Relaxed surfaces of NiSn2 (Fm-3m)

Miller indices refer to the conventional cell with roughly a = 6.3 Å. A slab's termination, or an adsorbate's site, needn't be the most stable one. Unless it was free, the lattice is the bulk crystal's, which may come from another functional.

A (111) slab (4 Ni and 8 Sn atoms), relaxed in r2SCAN:
12
Lattice="4.3996 0 0 -2.1998 3.8102 0 0 0 26.853" pbc="T T F"
Sn 2.2 1.27 7.142
Ni 0 0 8.16
Sn 0 2.54 8.882
Sn 0 0 10.758
Ni 0 2.54 11.618
Sn 2.2 1.27 12.535
Sn 0 2.54 14.318
Ni 2.2 1.27 15.234
Sn 0 0 16.095
Sn 2.2 1.27 17.971
Ni 0 0 18.693
Sn 0 2.54 19.711

A (110) slab (7 Ni and 14 Sn atoms), relaxed in r2SCAN:
21
Lattice="4.3996 0 0 0 6.222 0 0 0 27.4789" pbc="T T F"
Sn 2.2 1.572 7.068
Sn 2.2 4.65 7.068
Ni 0 0 7.357
Sn 0 1.589 9.321
Sn 0 4.633 9.321
Ni 2.2 3.111 9.427
Ni 0 0 11.523
Sn 2.2 1.551 11.546
Sn 2.2 4.671 11.546
Sn 0 1.561 13.739
Ni 2.2 3.111 13.739
Sn 0 4.661 13.739
Sn 2.2 1.551 15.933
Sn 2.2 4.671 15.933
Ni 0 0 15.956
Ni 2.2 3.111 18.051
Sn 0 1.589 18.158
Sn 0 4.633 18.158
Ni 0 0 20.122
Sn 2.2 1.572 20.411
Sn 2.2 4.65 20.411

A (331) slab (10 Ni and 20 Sn atoms), relaxed in r2SCAN:
30
Lattice="4.3996 0 0 2.1998 9.5888 0 0 0 27.8406" pbc="T T F"
Sn 2.2 1.533 7.198
Ni 4.4 0.049 7.757
Sn 4.4 8.123 7.806
Sn 4.4 5.1 8.432
Ni 2.2 3.563 8.996
Sn 4.4 2.093 9.28
Sn 2.2 8.553 10.015
Ni 4.4 7.082 10.439
Sn 2.2 5.559 10.64
Sn 2.2 2.528 11.428
Ni 4.4 1.006 11.782
Sn 4.4 9.094 12.157
Sn 4.4 6.052 12.855
Ni 2.2 4.55 13.172
Sn 4.4 3.031 13.561
Sn 2.2 9.586 14.28
Ni 4.4 8.067 14.669
Sn 2.2 6.565 14.986
Sn 2.2 3.522 15.683
Ni 4.4 2.022 16.059
Sn 2.2 0.5 16.413
Sn 4.4 7.058 17.201
Ni 2.2 5.535 17.402
Sn 4.4 4.064 17.826
Sn 4.4 0.935 18.561
Ni 4.4 9.054 18.845
Sn 2.2 7.517 19.408
Sn 2.2 4.494 20.034
Ni 4.4 2.979 20.084
Sn 2.2 1.495 20.643

A (211) slab (10 Ni and 20 Sn atoms), relaxed in r2SCAN:
30
Lattice="4.3996 0 0 0 10.7768 0 0 0 25.7106" pbc="T T F"
Sn 2.2 0.739 7.125
Sn 2.2 6.031 7.219
Ni 2.2 3.44 7.524
Sn 0 7.962 8.168
Sn 0 2.551 8.306
Ni 0 10.615 8.51
Sn 2.2 9.758 9.643
Ni 2.2 7.112 9.746
Sn 2.2 4.435 9.802
Sn 0 0.853 10.907
Sn 0 6.306 10.909
Ni 0 3.533 10.994
Sn 2.2 8.067 12.23
Ni 2.2 10.767 12.208
Sn 2.2 2.646 12.261
Sn 0 4.538 13.45
Ni 0 7.194 13.502
Sn 0 9.894 13.48
Ni 2.2 3.651 14.716
Sn 2.2 0.879 14.802
Sn 2.2 6.332 14.803
Sn 0 2.75 15.909
Ni 0 0.072 15.964
Sn 0 8.203 16.068
Ni 2.2 7.346 17.201
Sn 2.2 4.633 17.404
Sn 2.2 10 17.542
Ni 0 3.744 18.187
Sn 0 1.154 18.491
Sn 0 6.445 18.585
